Relaxed point defects in LiWO2 (P-1)

Each is one defect in a periodic cell, named by the atoms that it adds and removes. Nearby atoms may have rearranged, and its site needn't be the most stable one. Unless it was free, the lattice is the bulk crystal's, which may come from another functional.

One interstitial H atom (HLi24O48W24, charge +1), loosely relaxed in r2SCAN:
97
Lattice="-8.5177 4.9896 0.0023 6.9806 5.8717 -5.276 -1.3603 -9.1118 -5.2629" pbc="T T T"
O 2.76 -1.533 -9.409
O 0.007 -1.672 -9.313
O -2.866 3.319 -9.291
O 4.202 -4.002 -9.17
O 1.344 0.98 -9.172
O -1.428 0.901 -9.026
W -4.143 -2.304 -7.909
W 1.484 -2.301 -7.907
W 4.065 -2.27 -7.935
W -1.528 -2.238 -7.939
W -5.594 -0.14 -7.859
W -2.974 -0.08 -7.896
W 0.055 -0.133 -7.871
W 2.664 -0.071 -7.892
W -1.308 2.67 -7.908
W 1.273 2.763 -7.946
W -0.175 4.908 -7.89
W -2.829 4.913 -7.83
H -2.889 3.38 -7.279
O -5.677 -3.252 -6.766
O -0.035 -3.248 -6.77
O -2.894 1.674 -6.762
O 2.742 1.752 -6.801
O -0.112 6.729 -6.795
O -2.805 -3.338 -6.63
O -5.689 1.654 -6.626
O -0.014 1.668 -6.639
O -2.899 6.635 -6.638
O 1.397 -5.691 -6.482
O -1.476 -0.695 -6.497
O 4.081 -0.642 -6.461
O 1.324 4.303 -6.497
O -1.367 -5.828 -6.375
O -4.237 -0.838 -6.389
O 1.386 -0.83 -6.391
O 4.193 4.163 -6.395
O -1.377 4.22 -6.349
Li -2.788 -6.628 -5.269
Li -7.033 -4.115 -5.285
Li -4.237 -4.106 -5.286
Li -1.395 -4.104 -5.288
Li -8.491 -1.632 -5.257
Li -5.653 -1.622 -5.278
Li -2.829 -1.622 -5.27
Li -0.016 -1.617 -5.262
Li -7.086 0.872 -5.265
Li -4.241 0.885 -5.269
Li -1.464 0.875 -5.259
Li 2.775 3.386 -5.257
Li 1.35 5.869 -5.267
Li 4.156 5.873 -5.288
Li -2.922 8.377 -5.264
Li -0.096 8.378 -5.271
Li 1.363 0.863 -5.242
Li 4.172 0.893 -5.245
Li -5.713 3.384 -5.246
Li -0.031 3.392 -5.235
Li -2.839 3.466 -5.162
Li -1.45 5.893 -5.247
O -1.518 7.572 -4.159
O -7.066 -2.412 -4.138
O -1.421 -2.412 -4.145
O -4.291 2.585 -4.146
O 1.357 2.583 -4.144
O -4.181 -2.551 -4.039
O -7.059 2.439 -4.038
O -1.405 2.448 -4.04
O -4.283 7.437 -4.043
O -8.503 0.058 -3.876
O -2.855 0.097 -3.898
O 2.786 0.101 -3.892
O -0.073 5.091 -3.894
O 0.017 0.008 -3.755
O -2.853 4.993 -3.759
O 2.789 5.003 -3.755
O -2.756 -4.999 -3.732
O -5.639 -0.002 -3.745
W -0.068 -3.105 -2.667
W -2.941 1.883 -2.667
W 2.702 1.884 -2.667
W -2.691 -3.164 -2.642
W -4.133 -1 -2.595
W -1.516 -0.94 -2.624
W -5.558 1.82 -2.639
W 0.087 1.819 -2.637
W -7.006 3.983 -2.59
W -4.389 4.046 -2.619
W -1.357 3.985 -2.588
W 1.258 4.047 -2.619
O -1.447 0.866 -1.503
O -4.223 0.775 -1.363
O -7.092 5.767 -1.359
O -0.023 -1.571 -1.221
O -2.893 3.421 -1.216
O -5.657 3.279 -1.114
Li 0.001 0.021 -0.012
Li -4.255 2.494 -0.005

One interstitial H atom (HLi24O48W24, charge -1), loosely relaxed in r2SCAN:
97
Lattice="-8.5177 4.9896 0.0023 6.9806 5.8717 -5.276 -1.3603 -9.1118 -5.2629" pbc="T T T"
O 2.772 -1.511 -9.432
O -0.006 -1.684 -9.317
O 1.217 0.876 -9.299
O -2.855 3.314 -9.319
O 4.194 -4.014 -9.187
O -1.46 0.881 -9.029
H 2.751 1.819 -8.458
W 1.3 2.709 -7.957
W -4.151 -2.293 -7.904
W 1.509 -2.27 -7.921
W -1.534 -2.232 -7.937
W 4.117 -2.224 -7.945
W -5.6 -0.125 -7.868
W -2.986 -0.061 -7.901
W 0.05 -0.124 -7.88
W 2.675 -0.008 -7.889
W -1.365 2.688 -7.912
W -2.801 4.852 -7.868
W -0.19 4.9 -7.888
O -5.691 -3.247 -6.779
O -0.033 -3.237 -6.782
O -2.914 1.74 -6.764
O -0.117 6.714 -6.759
O -2.816 -3.343 -6.633
O -0.023 1.639 -6.632
O -5.687 1.665 -6.635
O -2.897 6.643 -6.643
O 1.385 -5.679 -6.485
O -1.495 -0.684 -6.492
O 4.18 -0.689 -6.495
O 2.789 1.702 -6.489
O 1.324 4.262 -6.509
O -1.375 -5.828 -6.382
O -4.25 -0.806 -6.4
O 1.396 -0.815 -6.399
O -1.447 4.139 -6.375
O 4.171 4.153 -6.4
Li -5.624 -6.593 -5.256
Li -7.06 -4.125 -5.272
Li -4.261 -4.069 -5.257
Li 1.418 -4.108 -5.268
Li -8.479 -1.63 -5.252
Li -5.666 -1.602 -5.269
Li -2.832 -1.599 -5.279
Li -0.023 -1.618 -5.269
Li 2.811 -1.606 -5.28
Li -4.264 0.877 -5.263
Li -1.443 0.876 -5.269
Li 1.418 0.899 -5.286
Li 4.143 0.9 -5.283
Li -0.047 3.347 -5.284
Li 2.768 3.303 -5.295
Li -2.885 3.372 -5.272
Li 5.581 3.36 -5.287
Li -1.495 5.86 -5.275
Li 1.333 5.861 -5.282
Li 4.147 5.882 -5.28
Li -0.1 8.35 -5.273
Li -2.795 -6.586 -5.244
Li -1.423 -4.129 -5.245
O -1.446 -2.433 -4.156
O -4.219 -2.35 -4.178
O -1.528 7.574 -4.157
O -7.057 -2.436 -4.148
O -7.059 2.458 -4.064
O -4.304 2.583 -4.147
O 1.336 2.594 -4.138
O -1.417 2.443 -4.044
O -4.281 7.441 -4.037
O -8.483 0.078 -3.895
O -2.859 0.103 -3.9
O 2.779 0.101 -3.892
O -0.086 5.092 -3.907
O -2.664 -5.059 -3.814
O 0.001 0.001 -3.754
O -2.859 5.001 -3.754
O 2.783 5.015 -3.758
O -5.646 0.008 -3.744
W -0.066 -3.115 -2.675
W -2.952 1.876 -2.668
W 2.694 1.89 -2.671
W -2.736 -3.225 -2.626
W -4.142 -1.026 -2.606
W -1.532 -0.978 -2.629
W -5.581 1.813 -2.641
W 0.077 1.816 -2.64
W -7.016 3.977 -2.598
W -4.401 4.046 -2.622
W -1.368 3.987 -2.597
W 1.247 4.056 -2.625
O -1.457 0.849 -1.515
O -4.237 0.772 -1.361
O -7.103 5.767 -1.362
O -0.033 -1.583 -1.224
O -2.9 3.43 -1.225
O -5.68 3.271 -1.126
Li -0.009 -0.001 -0.005

One interstitial H atom (HLi24O48W24, atomic moments summing to 0.9 μB), loosely relaxed in r2SCAN:
97
Lattice="-8.5177 4.9896 0.0023 6.9806 5.8717 -5.276 -1.3603 -9.1118 -5.2629" pbc="T T T"
O 2.762 -1.532 -9.412
O -0.008 -1.666 -9.328
O 5.643 -1.641 -9.306
O 4.203 -4.011 -9.172
O 1.339 0.979 -9.175
O -1.439 0.902 -9.035
W -4.145 -2.302 -7.911
W 1.465 -2.302 -7.916
W 4.063 -2.265 -7.935
W -1.526 -2.239 -7.941
W -5.593 -0.137 -7.859
W -2.971 -0.077 -7.891
W 0.049 -0.13 -7.875
W 2.676 -0.077 -7.889
W -1.324 2.686 -7.909
W 1.276 2.76 -7.942
W -0.109 4.92 -7.885
W -2.844 4.895 -7.839
H -2.897 3.369 -7.247
O -5.678 -3.253 -6.762
O -0.045 -3.259 -6.757
O 2.75 1.743 -6.786
O -0.099 6.739 -6.789
O -2.9 1.645 -6.716
O -2.808 -3.341 -6.63
O -5.699 1.652 -6.622
O -0.014 1.659 -6.639
O -2.897 6.639 -6.638
O 1.395 -5.692 -6.481
O -1.475 -0.706 -6.494
O 1.345 4.264 -6.464
O -1.369 -5.828 -6.376
O -4.239 -0.845 -6.391
O 1.38 -0.84 -6.396
O 4.072 -0.663 -6.449
O -1.358 4.206 -6.356
O 4.191 4.161 -6.394
Li -1.355 -9.092 -5.259
Li -2.787 -6.612 -5.259
Li -7.038 -4.112 -5.272
Li -4.235 -4.109 -5.278
Li -1.394 -4.106 -5.275
Li -5.653 -1.61 -5.271
Li -2.831 -1.617 -5.265
Li -0.017 -1.619 -5.264
Li 2.8 -1.612 -5.252
Li -7.079 0.872 -5.256
Li -4.244 0.885 -5.268
Li -1.472 0.878 -5.268
Li 1.364 0.862 -5.254
Li 4.177 0.887 -5.252
Li 2.78 3.376 -5.259
Li -1.452 5.883 -5.264
Li 1.349 5.863 -5.272
Li 4.158 5.872 -5.289
Li -2.922 8.371 -5.268
Li -0.098 8.377 -5.273
Li -8.488 -1.613 -5.241
Li -0.028 3.378 -5.241
Li -2.836 3.456 -5.186
O -1.517 7.568 -4.162
O -7.06 -2.401 -4.136
O -1.421 -2.406 -4.143
O -4.286 2.595 -4.146
O 1.358 2.579 -4.14
O -4.187 -2.543 -4.045
O -1.404 2.449 -4.04
O -7.062 2.45 -4.038
O -4.283 7.438 -4.046
O -8.498 0.085 -3.87
O -2.851 0.103 -3.897
O 2.787 0.102 -3.895
O -0.073 5.087 -3.895
O -2.767 -4.985 -3.767
O -5.613 0.037 -3.813
O 0.021 0.016 -3.765
O -2.852 4.995 -3.765
O 2.785 4.998 -3.76
W -0.069 -3.107 -2.666
W -2.94 1.882 -2.668
W 2.705 1.882 -2.665
W -2.698 -3.165 -2.644
W -4.153 -0.999 -2.596
W -1.509 -0.94 -2.62
W -5.557 1.821 -2.647
W 0.086 1.818 -2.636
W -7.012 3.987 -2.588
W -4.388 4.049 -2.619
W -1.36 3.986 -2.589
W 1.258 4.047 -2.618
O -1.448 0.868 -1.499
O -4.226 0.78 -1.363
O -7.095 5.771 -1.352
O -8.537 3.414 -1.207
O -2.895 3.42 -1.215
O -5.658 3.285 -1.115
Li -4.259 2.499 -0.001
